Relaxed point defects in Ac3AlTe6 (P21212)

Each is one defect in a periodic cell, named by the atoms that it adds and removes. Nearby atoms may have rearranged, and its site needn't be the most stable one. Unless it was free, the lattice is the bulk crystal's, which may come from another functional.

Te in place of one Al atom (Ac24Al7Te49, charge +3), loosely relaxed in r2SCAN:
80
Lattice="0 0 9.4851 15.5988 0 0 0 19.3394 0" pbc="T T T"
Al 7.798 9.671 0.07
Te 0.331 7.718 0.896
Te 15.271 11.621 0.883
Ac 0.509 4.238 1.095
Ac 12.62 6.972 1.137
Ac 3.89 7.631 1.107
Te 9.387 7.866 1.142
Te 6.209 11.475 1.145
Ac 11.711 11.714 1.121
Ac 2.977 12.371 1.137
Ac 15.089 15.102 1.098
Te 10.557 4.319 1.156
Te 5.984 4.839 1.2
Te 9.613 14.503 1.196
Te 5.043 15.019 1.167
Te 5.052 0.298 1.266
Te 14.047 1.544 1.342
Te 10.547 19.044 1.261
Te 1.551 17.796 1.352
Al 7.8 -0.001 1.546
Al 0.001 9.673 2.652
Te 8.22 1.952 3.467
Te 13.816 4.948 3.517
Te 2.656 5.298 3.525
Ac 8.381 5.508 3.529
Te 6.156 8.064 3.542
Te 13.056 9.462 3.48
Te 2.546 9.877 3.477
Te 9.446 11.275 3.549
Ac 7.221 13.831 3.532
Te 12.934 14.042 3.53
Te 1.782 14.393 3.514
Te 7.379 17.384 3.461
Ac 11.546 2.183 3.556
Ac 5.121 2.701 3.618
Ac 10.48 16.642 3.616
Ac 4.056 17.159 3.567
Te 1.779 2.399 3.657
Te 13.824 16.945 3.662
Te 0.002 -0.001 4.236
Al 7.799 9.67 4.81
Te 9.409 7.836 5.834
Te 6.194 11.503 5.839
Te 14.024 1.655 5.87
Ac 12.647 6.959 5.861
Ac 3.812 7.604 5.927
Ac 11.79 11.735 5.937
Ac 2.954 12.385 5.859
Te 1.573 17.684 5.876
Te 5.256 0.245 6.035
Te 10.516 4.233 5.97
Te 6.026 4.791 5.973
Te 0.31 7.731 6.02
Te 15.292 11.611 6.006
Te 9.572 14.553 5.969
Te 5.084 15.11 5.98
Te 10.338 19.097 6.032
Ac 0.526 4.37 6.053
Ac 15.069 14.972 6.051
Al 7.798 0.001 6.913
Al 0 9.675 7.922
Te 6.205 8.094 8.218
Te 12.876 9.373 8.234
Te 2.725 9.971 8.23
Te 9.398 11.248 8.23
Te 1.557 1.83 8.308
Te 13.703 4.801 8.275
Te 2.775 5.416 8.31
Ac 8.379 5.534 8.293
Ac 7.223 13.807 8.296
Te 12.827 13.923 8.317
Te 1.898 14.549 8.268
Te 14.042 17.512 8.307
Ac 11.57 2.047 8.389
Ac 4.822 2.747 8.354
Ac 10.776 16.593 8.352
Ac 4.029 17.295 8.402
Te 8.107 1.963 8.632
Te 7.489 17.377 8.63
Al 0 0 9.394

Te in place of one Al atom (Ac24Al7Te49, charge +1), relaxed in r2SCAN:
80
Lattice="0 0 9.4851 15.5988 0 0 0 19.3394 0" pbc="T T T"
Al 7.801 9.671 0.058
Ac 12.61 6.912 1.105
Ac 3.856 7.554 1.129
Te 0.33 7.709 1.074
Te 9.374 7.814 1.086
Te 6.228 11.524 1.091
Te 15.259 11.626 1.062
Ac 11.736 11.787 1.14
Ac 2.986 12.425 1.101
Te 13.965 1.584 1.21
Ac 0.562 4.128 1.217
Te 10.526 4.261 1.182
Te 5.982 4.79 1.203
Te 9.617 14.548 1.2
Te 5.074 15.073 1.189
Ac 15.038 15.207 1.215
Te 1.634 17.75 1.216
Te 5.185 0.272 1.268
Te 10.413 19.066 1.265
Al 7.8 0.002 1.954
Te 15.597 9.667 3.231
Te 2.99 10.002 3.44
Te 13.787 4.882 3.532
Te 2.727 5.393 3.535
Ac 8.372 5.484 3.529
Te 6.211 8.056 3.5
Te 12.611 9.334 3.454
Te 9.392 11.282 3.508
Ac 7.23 13.853 3.527
Te 12.871 13.943 3.543
Te 1.813 14.455 3.523
Te 1.597 1.819 3.63
Ac 11.605 2.089 3.585
Ac 4.864 2.728 3.612
Ac 10.736 16.612 3.612
Ac 3.994 17.248 3.595
Te 14.002 17.518 3.628
Te 8.131 2.01 3.674
Te 7.468 17.323 3.661
Al 0.001 19.336 4.693
Al 7.799 9.669 4.799
Te 0.33 7.687 5.785
Te 15.274 11.655 5.78
Ac 0.564 4.132 5.927
Te 10.522 4.264 5.937
Te 5.982 4.795 5.949
Ac 12.606 6.915 5.875
Ac 3.86 7.561 5.876
Te 9.374 7.829 5.858
Te 6.223 11.509 5.86
Ac 11.748 11.772 5.886
Ac 2.995 12.42 5.867
Te 9.621 14.541 5.945
Te 5.077 15.072 5.941
Ac 15.035 15.206 5.924
Te 5.186 0.273 6.018
Te 13.966 1.586 5.963
Te 1.633 17.75 5.972
Te 10.41 19.069 6.016
Al 7.798 0.002 6.712
Al 0.002 9.673 7.556
Te 6.182 8.084 8.245
Te 12.984 9.397 8.207
Te 2.62 9.941 8.205
Te 9.422 11.255 8.244
Ac 11.6 2.091 8.329
Te 13.823 4.899 8.276
Te 2.686 5.423 8.285
Ac 8.352 5.49 8.273
Ac 7.248 13.845 8.27
Te 12.917 13.91 8.296
Te 1.778 14.437 8.264
Ac 4.001 17.245 8.339
Te 1.594 1.831 8.369
Te 8.122 2.012 8.429
Ac 4.852 2.739 8.354
Ac 10.749 16.6 8.351
Te 7.477 17.319 8.412
Te 14.007 17.506 8.368
Al 0.002 19.337 9.422

Te in place of one Al atom (Ac24Al7Te49, charge +2, atomic moments summing to 0.6 μB), loosely relaxed in r2SCAN:
80
Lattice="0 0 9.4851 15.5988 0 0 0 19.3394 0" pbc="T T T"
Al 7.799 9.67 0.065
Te 0.34 7.72 0.882
Te 15.262 11.622 0.87
Ac 12.646 6.944 1.126
Ac 3.886 7.649 1.125
Te 9.407 7.869 1.14
Te 6.19 11.47 1.145
Ac 11.716 11.695 1.138
Ac 2.952 12.397 1.125
Ac 0.584 4.228 1.15
Te 10.565 4.305 1.154
Te 6.008 4.859 1.192
Te 9.59 14.483 1.186
Te 5.031 15.034 1.164
Ac 15.015 15.115 1.152
Te 5.063 0.313 1.274
Te 10.535 19.028 1.271
Te 14.068 1.555 1.357
Te 1.532 17.786 1.365
Al 7.8 0.001 1.571
Al 0.002 9.674 2.625
Te 8.204 1.965 3.473
Te 13.833 4.923 3.516
Te 2.724 5.452 3.518
Ac 8.397 5.512 3.53
Te 6.177 8.073 3.544
Te 13.064 9.415 3.474
Te 2.539 9.929 3.47
Ac 7.204 13.828 3.532
Te 12.871 13.889 3.528
Te 1.765 14.417 3.514
Te 7.395 17.375 3.468
Ac 11.544 2.154 3.564
Ac 5.084 2.769 3.613
Te 9.424 11.268 3.551
Ac 10.514 16.573 3.611
Ac 4.057 17.189 3.576
Te 1.832 2.278 3.677
Te 13.767 17.062 3.683
Te 0.003 -0.002 4.175
Al 7.799 9.671 4.825
Te 9.431 7.839 5.839
Te 6.17 11.502 5.845
Te 14.037 1.649 5.859
Ac 12.68 6.937 5.866
Ac 3.81 7.618 5.904
Ac 11.79 11.72 5.916
Ac 2.92 12.408 5.865
Te 1.559 17.692 5.868
Te 5.259 0.264 6.029
Te 10.531 4.226 5.977
Ac 0.59 4.342 6.009
Te 6.049 4.804 5.979
Te 0.324 7.72 6.024
Te 15.276 11.618 6.01
Te 9.55 14.535 5.977
Ac 15.006 14.998 6.009
Te 5.069 15.116 5.985
Te 10.333 19.077 6.026
Al 7.797 0.001 6.906
Al 0.001 9.673 7.907
Te 6.211 8.092 8.221
Te 12.878 9.356 8.231
Te 2.724 9.989 8.225
Te 9.391 11.25 8.231
Te 1.584 1.818 8.324
Te 13.757 4.765 8.276
Te 2.795 5.416 8.309
Ac 8.394 5.541 8.294
Ac 7.205 13.799 8.296
Te 12.806 13.925 8.318
Te 1.842 14.58 8.269
Te 14.016 17.523 8.325
Ac 11.594 2.03 8.387
Ac 4.843 2.755 8.355
Ac 10.756 16.586 8.353
Ac 4.006 17.31 8.4
Te 8.123 1.964 8.625
Te 7.474 17.375 8.623
Al 0.001 0.001 9.398

Te in place of one Ac atom (Ac23Al8Te49, charge +1), loosely relaxed in r2SCAN:
80
Lattice="0 0 9.4851 15.5988 0 0 0 19.3394 0" pbc="T T T"
Al 7.767 9.712 0.11
Ac 12.719 6.958 1.105
Ac 3.806 7.696 1.119
Te 9.444 7.888 1.097
Te 6.133 11.47 1.117
Te 5.09 0.342 1.222
Te 14.015 1.605 1.224
Ac 0.618 4.144 1.21
Te 10.598 4.313 1.155
Te 5.97 4.854 1.186
Te 0.37 7.639 1.217
Ac 11.646 11.718 1.154
Te 9.567 14.496 1.203
Te 4.903 15.006 1.23
Ac 14.943 15.199 1.238
Te 1.588 17.721 1.247
Te 10.539 19.03 1.244
Te 15.384 11.615 1.271
Te 2.381 12.816 1.393
Al 7.824 0.056 1.582
Al 0.089 9.505 3.139
Te 12.94 9.419 3.432
Te 2.718 10.121 3.433
Te 7.461 17.357 3.417
Te 8.16 1.998 3.476
Te 13.79 4.833 3.526
Te 2.772 5.352 3.54
Ac 8.399 5.495 3.491
Te 6.193 8.035 3.504
Te 9.377 11.275 3.544
Ac 7.155 13.808 3.511
Te 12.767 13.94 3.53
Ac 11.59 2.085 3.566
Ac 4.929 2.733 3.604
Te 1.84 14.728 3.622
Ac 10.643 16.613 3.617
Ac 4.135 17.37 3.553
Te 1.654 1.72 3.674
Te 13.95 17.468 3.659
Al 0.003 19.255 4.677
Al 7.774 9.643 4.799
Te 0.336 7.751 5.515
Te 15.281 11.726 5.631
Ac 12.638 6.919 5.84
Te 9.405 7.83 5.838
Te 13.978 1.524 5.947
Ac 0.587 4.104 5.894
Te 10.514 4.236 5.946
Ac 3.847 7.589 5.877
Te 6.196 11.482 5.863
Ac 11.741 11.727 5.88
Ac 2.988 12.373 5.944
Te 1.63 17.449 5.865
Te 5.258 0.277 6.049
Te 6.058 4.775 5.961
Te 9.532 14.56 5.971
Te 5.06 15.103 5.977
Ac 14.829 15.098 5.977
Te 10.326 19.059 6.049
Al 7.791 19.323 6.913
Al 0.057 9.702 7.298
Te 13.867 4.901 8.235
Te 2.683 5.433 8.245
Te 6.186 8.097 8.242
Te 13.117 9.425 8.19
Te 2.549 9.926 8.163
Te 9.415 11.228 8.219
Te 1.613 1.759 8.308
Ac 11.644 2.088 8.337
Ac 8.386 5.547 8.303
Ac 7.166 13.754 8.333
Te 12.83 13.872 8.344
Ac 4.825 2.792 8.351
Te 1.793 14.439 8.431
Ac 10.724 16.569 8.368
Ac 3.991 17.283 8.385
Te 14.008 17.475 8.366
Te 8.124 1.96 8.634
Te 7.453 17.343 8.636
Al 0.003 19.327 9.434

Te in place of one Ac atom (Ac23Al8Te49, charge +3), relaxed in r2SCAN:
80
Lattice="0 0 9.4851 15.5988 0 0 0 19.3394 0" pbc="T T T"
Al 15.53 19.25 0.034
Al 7.799 9.677 0.119
Te 5.318 0.23 1.149
Te 14.132 1.8 1.074
Te 10.519 4.183 1.146
Te 6.011 4.701 1.14
Ac 3.811 7.454 1.141
Te 9.397 7.776 1.066
Te 6.175 11.513 1.106
Te 10.345 19.027 1.133
Ac 12.624 6.87 1.165
Ac 11.804 11.791 1.221
Ac 2.92 12.466 1.233
Te 9.567 14.544 1.216
Te 5.098 15.107 1.226
Ac 15.026 15.159 1.253
Te 1.637 17.749 1.324
Te 15.308 11.649 1.415
Te 0.329 7.755 1.504
Al 7.845 19.306 2.041
Te 0.54 5.014 2.279
Ac 11.68 1.821 3.425
Ac 8.392 5.474 3.444
Te 1.582 2.021 3.537
Ac 4.899 2.584 3.486
Te 6.181 8.029 3.477
Te 12.861 9.388 3.522
Al 15.593 9.866 3.476
Te 9.376 11.221 3.511
Te 2.758 10.025 3.551
Ac 7.213 13.764 3.563
Te 12.867 13.976 3.627
Ac 10.749 16.575 3.573
Ac 4.076 17.265 3.585
Te 13.991 17.536 3.58
Te 1.77 14.646 3.714
Te 8.173 1.927 3.782
Te 13.5 4.823 3.825
Te 3.013 5.373 3.845
Te 7.506 17.353 3.815
Al 15.483 0.208 4.332
Al 7.761 9.636 4.788
Te 10.803 4.26 5.595
Te 5.852 4.819 5.731
Te 0.342 7.74 5.651
Te 15.262 11.677 5.684
Te 9.327 7.78 5.844
Te 5.132 0.256 5.918
Te 13.987 1.614 5.9
Te 6.169 11.418 5.914
Ac 11.714 11.752 5.921
Ac 2.971 12.438 5.946
Te 9.596 14.487 5.907
Te 5.056 15.057 5.945
Te 1.543 18.07 5.942
Ac 0.525 4.206 6.03
Ac 12.617 7.139 6.025
Ac 3.883 7.809 5.992
Ac 14.952 15.232 6.028
Te 10.577 18.994 5.955
Al 7.852 19.232 6.189
Al 0.005 9.701 7.41
Te 1.768 0.906 7.744
Te 8.178 2.094 7.903
Te 7.482 17.348 8.144
Ac 11.66 2.126 8.239
Ac 4.887 2.711 8.223
Te 13.76 4.989 8.248
Ac 8.361 5.478 8.231
Te 2.723 5.298 8.251
Te 6.174 8.039 8.348
Te 2.495 9.962 8.347
Te 9.446 11.231 8.322
Ac 7.247 13.824 8.278
Te 12.888 13.884 8.305
Te 1.763 14.491 8.301
Ac 10.698 16.548 8.305
Te 13.113 9.479 8.367
Ac 4.044 17.244 8.361
Te 13.955 17.475 8.442

Te in place of one Ac atom (Ac23Al8Te49, charge -1), relaxed in r2SCAN:
80
Lattice="0 0 9.4851 15.5988 0 0 0 19.3394 0" pbc="T T T"
Al 7.796 9.726 0.104
Ac 12.706 6.967 1.121
Ac 3.772 7.716 1.138
Te 9.426 7.855 1.099
Te 6.152 11.476 1.103
Te 5.062 0.313 1.236
Te 13.997 1.62 1.219
Ac 0.588 4.193 1.22
Te 10.57 4.3 1.16
Te 5.959 4.837 1.192
Ac 11.788 11.757 1.169
Te 9.597 14.494 1.196
Te 4.862 15.044 1.204
Ac 15.105 15.118 1.217
Te 1.617 17.705 1.229
Te 10.515 19.024 1.237
Te 0.341 7.636 1.286
Te 15.393 11.599 1.32
Te 2.207 13.278 1.311
Al 7.79 -0.001 1.59
Al 0.124 9.565 3.228
Te 7.439 17.325 3.417
Te 8.139 1.973 3.463
Te 13.745 4.825 3.537
Te 2.778 5.346 3.541
Ac 8.381 5.473 3.498
Te 6.213 8.026 3.506
Te 12.936 9.395 3.454
Te 9.428 11.28 3.523
Ac 7.17 13.793 3.483
Te 12.804 13.982 3.538
Te 1.598 1.81 3.62
Ac 11.573 2.07 3.562
Ac 4.904 2.717 3.601
Te 2.782 9.877 3.551
Ac 10.666 16.609 3.608
Ac 4.049 17.303 3.605
Te 13.962 17.52 3.605
Te 1.869 14.602 3.884
Al 15.572 19.337 4.65
Al 7.814 9.644 4.763
Te 0.271 7.63 5.579
Te 15.29 11.61 5.598
Te 9.389 7.809 5.841
Te 13.939 1.575 5.944
Ac 0.566 4.139 5.912
Te 10.484 4.218 5.948
Ac 12.608 6.91 5.857
Ac 3.815 7.579 5.876
Te 6.28 11.486 5.856
Ac 11.795 11.752 5.874
Ac 3.031 12.284 5.895
Te 5.158 15.084 5.948
Ac 14.92 15.2 5.95
Te 1.59 17.748 5.941
Te 5.257 0.27 6.045
Te 6.042 4.746 5.966
Te 9.561 14.559 5.959
Te 10.318 19.051 6.045
Al 7.787 19.32 6.918
Al 0.055 9.626 7.305
Te 1.815 14.484 7.966
Te 13.105 9.41 8.196
Te 2.534 9.852 8.169
Te 9.487 11.231 8.249
Ac 11.625 2.08 8.34
Te 13.818 4.895 8.253
Te 2.682 5.419 8.263
Ac 8.357 5.539 8.303
Te 6.187 8.108 8.258
Ac 7.195 13.74 8.324
Te 12.887 13.885 8.311
Ac 3.955 17.235 8.322
Te 1.563 1.825 8.368
Ac 4.803 2.771 8.363
Ac 10.758 16.547 8.363
Te 13.994 17.489 8.396
Te 8.106 1.963 8.627
Te 7.463 17.342 8.636
Al 15.593 19.321 9.444

Te in place of one Ac atom (Ac23Al8Te49, charge -3), relaxed in r2SCAN:
80
Lattice="0 0 9.4851 15.5988 0 0 0 19.3394 0" pbc="T T T"
Al 15.517 0.08 0.121
Al 7.791 9.67 0.087
Ac 3.52 7.144 0.973
Te 9.488 7.877 1.046
Ac 12.821 6.853 1.115
Te 6.228 11.577 1.089
Ac 2.888 12.354 1.135
Te 5.108 0.278 1.239
Te 2.212 3.536 1.162
Te 10.547 4.327 1.165
Te 6.069 4.83 1.166
Ac 11.801 11.716 1.165
Te 9.617 14.541 1.214
Te 4.982 15.062 1.241
Te 13.998 1.761 1.289
Te 0.306 7.738 1.307
Te 15.237 11.715 1.31
Ac 15.01 15.145 1.283
Te 1.572 17.749 1.284
Te 10.513 19.053 1.266
Al 7.806 0.064 1.666
Al 15.582 9.64 3.131
Te 6.232 8.104 3.251
Te 2.734 10.024 3.449
Te 8.11 2.008 3.507
Ac 4.791 2.739 3.508
Ac 8.385 5.522 3.503
Te 12.829 9.406 3.466
Te 9.37 11.343 3.51
Ac 7.181 13.91 3.526
Te 7.432 17.368 3.501
Ac 11.597 2.144 3.576
Te 13.698 4.878 3.588
Te 2.775 5.359 3.641
Te 12.762 13.99 3.579
Te 1.826 14.532 3.567
Ac 10.669 16.674 3.64
Ac 3.932 17.412 3.684
Te 13.991 17.499 3.745
Te 1.793 1.488 4.138
Al 7.745 9.666 4.676
Al 15.583 19.233 4.971
Te 0.264 7.819 5.488
Te 15.248 11.712 5.62
Ac 3.997 7.786 5.704
Ac 0.498 4.135 5.816
Te 9.334 7.895 5.824
Te 6.174 11.486 5.829
Te 6.092 4.802 5.883
Ac 12.566 6.909 5.853
Ac 11.744 11.73 5.883
Ac 2.946 12.428 5.87
Te 13.893 1.564 6.016
Te 10.44 4.245 5.962
Te 9.564 14.58 5.972
Te 5.064 15.117 5.984
Ac 14.974 15.125 5.988
Te 5.259 0.309 6.079
Te 10.337 19.094 6.075
Te 1.586 17.569 6.175
Al 7.779 0.001 6.906
Al 15.586 9.696 7.299
Te 2.767 5.601 7.682
Te 13.822 4.962 8.158
Te 13.062 9.441 8.189
Te 2.517 9.946 8.168
Te 1.598 1.794 8.348
Ac 8.346 5.565 8.255
Te 6.105 8.117 8.331
Te 9.413 11.281 8.264
Ac 7.213 13.857 8.305
Te 12.855 13.91 8.307
Te 1.756 14.409 8.314
Ac 11.66 2.168 8.396
Ac 4.725 2.891 8.383
Ac 10.771 16.614 8.38
Ac 3.982 17.299 8.432
Te 14.003 17.503 8.48
Te 8.084 1.964 8.637
Te 7.488 17.327 8.594

Te in place of one Ac atom (Ac23Al8Te49, charge +2, atomic moments summing to 0.6 μB), relaxed in r2SCAN:
80
Lattice="0 0 9.4851 15.5988 0 0 0 19.3394 0" pbc="T T T"
Al 15.52 19.248 0.041
Al 7.803 9.668 0.108
Te 14.106 1.763 1.116
Te 10.498 4.193 1.15
Te 6.029 4.702 1.145
Ac 12.627 6.864 1.099
Ac 3.819 7.441 1.099
Te 9.396 7.77 1.057
Te 6.181 11.513 1.099
Te 5.294 0.233 1.202
Ac 11.814 11.771 1.207
Ac 2.918 12.443 1.22
Te 9.58 14.547 1.222
Te 5.086 15.104 1.23
Te 10.375 19.038 1.187
Ac 15.029 15.144 1.252
Te 1.628 17.747 1.337
Te 15.307 11.632 1.396
Te 0.333 7.741 1.502
Al 7.846 19.307 2.047
Te 0.557 5.033 2.375
Ac 11.624 1.933 3.481
Te 1.616 2.022 3.537
Ac 4.929 2.627 3.528
Ac 8.399 5.489 3.482
Te 6.191 8.036 3.459
Te 12.859 9.377 3.501
Al -0.001 9.825 3.452
Te 2.772 10.014 3.543
Te 9.377 11.247 3.497
Ac 7.216 13.79 3.562
Te 12.867 13.973 3.619
Ac 10.755 16.589 3.591
Ac 4.076 17.275 3.601
Te 14.015 17.508 3.601
Te 13.43 4.862 3.658
Te 3.134 5.407 3.725
Te 1.78 14.629 3.701
Te 8.172 1.927 3.8
Te 7.507 17.351 3.824
Al 15.458 0.243 4.311
Al 7.763 9.65 4.765
Te 0.329 7.753 5.602
Te 15.266 11.674 5.662
Te 10.593 4.258 5.789
Te 5.968 4.807 5.827
Te 5.141 0.26 5.94
Te 13.988 1.679 5.88
Ac 0.519 4.296 5.894
Te 9.326 7.824 5.851
Te 6.184 11.441 5.899
Ac 11.72 11.724 5.906
Ac 2.975 12.419 5.935
Te 9.609 14.489 5.919
Te 1.526 18.093 5.936
Ac 12.566 7.047 5.958
Ac 3.903 7.732 5.969
Te 5.048 15.061 5.96
Ac 14.963 15.217 6.026
Te 10.581 19.009 5.981
Al 7.858 19.266 6.284
Al 15.594 9.693 7.382
Te 1.76 0.899 7.752
Te 8.145 1.992 8.084
Ac 4.896 2.717 8.247
Te 13.785 4.966 8.196
Te 2.716 5.294 8.185
Ac 8.374 5.439 8.205
Te 7.476 17.33 8.192
Ac 11.649 2.133 8.263
Te 6.19 8.039 8.324
Te 13.099 9.448 8.307
Te 2.49 9.932 8.316
Te 9.448 11.238 8.32
Ac 7.249 13.831 8.282
Te 12.883 13.883 8.294
Te 1.771 14.487 8.296
Ac 10.698 16.563 8.325
Ac 4.029 17.267 8.376
Te 13.962 17.463 8.441

Te in place of one Ac atom (Ac23Al8Te49, charge -2, atomic moments summing to 0.6 μB), relaxed in r2SCAN:
80
Lattice="0 0 9.4851 15.5988 0 0 0 19.3394 0" pbc="T T T"
Al 7.803 9.678 0.082
Al 15.459 19.333 0.104
Te 2.046 3.21 1.076
Ac 12.846 6.865 1.13
Ac 3.657 7.476 1.12
Te 9.458 7.872 1.082
Te 6.214 11.556 1.098
Ac 2.889 12.38 1.141
Te 5.111 0.282 1.246
Te 10.552 4.342 1.169
Te 6 4.881 1.176
Ac 11.809 11.719 1.167
Te 9.622 14.539 1.207
Te 4.991 15.073 1.211
Te 13.995 1.729 1.255
Te 0.354 7.746 1.306
Te 15.247 11.719 1.286
Ac 15.002 15.138 1.259
Te 1.562 17.739 1.293
Te 10.523 19.065 1.255
Al 7.817 0.055 1.637
Al 15.597 9.657 3.103
Te 6.195 8.096 3.401
Te 8.123 2.022 3.479
Ac 4.847 2.762 3.516
Ac 8.373 5.527 3.508
Te 12.859 9.405 3.484
Te 2.74 10.016 3.486
Te 9.379 11.328 3.511
Ac 7.193 13.908 3.518
Te 7.442 17.376 3.484
Ac 11.601 2.161 3.565
Te 13.728 4.881 3.593
Te 2.753 5.359 3.587
Te 12.776 13.99 3.579
Te 1.827 14.527 3.563
Ac 10.666 16.672 3.627
Ac 3.977 17.366 3.644
Te 13.974 17.493 3.685
Te 1.773 1.587 3.984
Al 7.758 9.694 4.743
Al 15.534 19.269 4.827
Te 0.29 7.782 5.558
Te 15.27 11.697 5.627
Ac 3.874 7.611 5.807
Te 9.335 7.88 5.838
Te 6.207 11.547 5.841
Ac 0.512 4.206 5.856
Te 6.043 4.787 5.928
Ac 12.564 6.902 5.859
Ac 11.755 11.734 5.883
Ac 2.969 12.443 5.876
Te 13.923 1.593 5.984
Te 10.42 4.248 5.957
Te 9.562 14.587 5.966
Te 5.073 15.143 5.983
Ac 14.991 15.14 5.963
Te 5.268 0.319 6.056
Te 1.587 17.672 6.073
Te 10.339 19.108 6.061
Al 7.79 0.022 6.903
Al 15.589 9.697 7.337
Te 2.692 5.512 8.054
Te 1.619 1.588 8.242
Te 13.811 4.943 8.17
Te 13.06 9.433 8.197
Te 2.536 9.955 8.177
Ac 8.344 5.573 8.282
Te 6.121 8.134 8.295
Te 9.424 11.281 8.268
Ac 7.216 13.857 8.305
Te 12.861 13.907 8.291
Te 1.763 14.45 8.295
Ac 11.655 2.171 8.378
Ac 4.761 2.836 8.401
Ac 10.759 16.61 8.37
Ac 3.951 17.327 8.406
Te 13.99 17.471 8.422
Te 8.088 1.987 8.642
Te 7.475 17.355 8.593

Al in place of one Te atom (Ac24Al9Te47, charge +1), loosely relaxed in r2SCAN:
80
Lattice="0 0 9.4851 15.5988 0 0 0 19.3394 0" pbc="T T T"
Al 7.797 9.652 0
Te 15.373 11.379 0.798
Te 6.243 11.511 1.038
Ac 3.923 7.647 1.106
Te 9.343 7.774 1.059
Ac 11.77 11.726 1.121
Ac 3.006 12.376 1.061
Ac 15.064 15.146 1.096
Te 13.957 1.55 1.179
Ac 0.587 4.078 1.157
Te 10.509 4.214 1.185
Te 6.013 4.744 1.191
Ac 12.536 6.915 1.164
Te 9.599 14.556 1.173
Te 5.09 15.091 1.157
Te 1.65 17.728 1.155
Te 10.344 19.067 1.247
Te 5.238 0.252 1.253
Al 0.76 8.937 1.882
Al 7.789 19.325 2.072
Te 2.915 9.962 3.393
Te 13.89 5.003 3.489
Te 2.638 5.495 3.457
Ac 8.375 5.456 3.539
Te 6.253 8.013 3.49
Te 9.362 11.281 3.46
Ac 7.218 13.831 3.498
Te 12.93 13.861 3.461
Te 1.766 14.382 3.454
Te 1.574 1.836 3.599
Ac 11.63 2.055 3.559
Ac 4.794 2.747 3.572
Te 12.547 9.295 3.593
Ac 10.795 16.572 3.559
Ac 3.971 17.235 3.554
Te 14.027 17.491 3.563
Te 8.101 1.946 3.829
Te 7.496 17.352 3.807
Al 15.196 9.396 4.075
Al 15.589 19.33 4.66
Al 7.814 9.644 4.784
Ac 3.841 7.589 5.829
Te 6.247 11.5 5.835
Te 15.248 11.563 5.757
Ac 3.007 12.36 5.792
Te 5.074 0.283 5.947
Te 13.99 1.632 5.928
Ac 0.583 4.192 5.922
Te 10.579 4.239 5.903
Te 5.929 4.786 5.908
Ac 12.579 6.913 5.921
Te 9.344 7.774 5.871
Ac 11.697 11.745 5.867
Te 9.643 14.524 5.89
Te 5.048 15.035 5.869
Ac 15.027 15.179 5.866
Te 1.61 17.722 5.925
Te 10.529 19.032 5.947
Te 0.279 7.771 6.087
Al 7.799 19.329 6.322
Al 15.58 9.971 7.904
Te 8.117 1.962 8.2
Ac 8.348 5.43 8.236
Te 6.213 8.044 8.174
Te 2.724 9.938 8.158
Te 9.42 11.269 8.236
Ac 7.24 13.859 8.22
Te 12.885 13.894 8.241
Te 1.806 14.415 8.177
Te 7.476 17.343 8.18
Te 1.591 1.81 8.325
Ac 11.58 2.051 8.296
Ac 4.862 2.709 8.319
Te 13.847 4.944 8.34
Te 2.677 5.458 8.309
Te 12.909 9.309 8.293
Ac 10.721 16.606 8.309
Ac 4.026 17.233 8.271
Te 14 17.483 8.326
Al 0.002 19.31 9.374

Al in place of one Te atom (Ac24Al9Te47, charge +3), loosely relaxed in r2SCAN:
80
Lattice="0 0 9.4851 15.5988 0 0 0 19.3394 0" pbc="T T T"
Al 7.816 9.658 0.088
Ac 12.645 6.929 1.123
Te 9.412 7.801 1.113
Te 6.175 11.446 1.126
Te 15.247 11.783 1.135
Te 13.94 1.564 1.194
Te 10.576 4.254 1.171
Te 5.997 4.783 1.202
Ac 3.941 7.605 1.175
Ac 11.771 11.829 1.17
Ac 2.959 12.451 1.154
Te 9.582 14.548 1.217
Te 5.098 15.075 1.221
Ac 15.022 15.245 1.207
Te 1.651 17.761 1.216
Te 5.23 0.259 1.309
Ac 0.607 3.967 1.25
Te 10.344 19.066 1.292
Al 7.787 19.333 2.11
Te 13.079 9.345 3.444
Al 15.486 10.52 3.402
Te 13.889 4.966 3.49
Te 2.667 5.473 3.477
Ac 8.382 5.479 3.541
Te 6.2 8.071 3.525
Te 2.484 9.852 3.462
Te 9.421 11.239 3.497
Te 1.62 1.751 3.619
Ac 11.61 2.068 3.582
Ac 4.855 2.741 3.615
Ac 7.226 13.807 3.557
Te 12.868 13.963 3.581
Te 1.795 14.467 3.557
Ac 10.731 16.598 3.622
Ac 3.986 17.238 3.618
Te 13.979 17.553 3.61
Te 8.13 2.028 3.785
Te 7.464 17.328 3.809
Al 15.581 19.317 4.722
Al 7.822 9.672 4.82
Te 15.239 11.739 5.745
Ac 12.611 6.952 5.842
Ac 0.617 4.057 5.879
Ac 3.876 7.615 5.874
Te 9.395 7.824 5.859
Te 6.195 11.451 5.88
Ac 11.685 11.807 5.893
Ac 3.005 12.428 5.869
Te 5.075 15.041 5.944
Ac 15.011 15.288 5.933
Te 5.134 0.275 6
Te 13.972 1.627 5.96
Te 10.611 4.266 5.958
Te 5.921 4.808 5.973
Te 9.583 14.525 5.956
Te 1.632 17.762 5.997
Te 10.434 19.043 5.998
Te 0.352 7.616 6.056
Al 7.777 19.282 6.576
Al 15.591 9.794 7.545
Te 6.204 8.066 8.248
Te 1.776 14.424 8.245
Te 1.615 1.797 8.346
Te 8.13 1.99 8.313
Ac 11.537 1.969 8.329
Te 13.916 4.938 8.266
Te 2.687 5.455 8.341
Ac 8.381 5.462 8.268
Te 13.047 9.41 8.253
Te 2.555 9.94 8.285
Te 9.438 11.24 8.288
Ac 7.224 13.813 8.29
Te 12.889 13.937 8.263
Ac 4.02 17.216 8.341
Te 7.461 17.295 8.342
Ac 4.908 2.655 8.371
Ac 10.706 16.595 8.357
Te 13.965 17.541 8.368
Al 0.294 6.963 8.77
Al 0.003 19.319 9.419
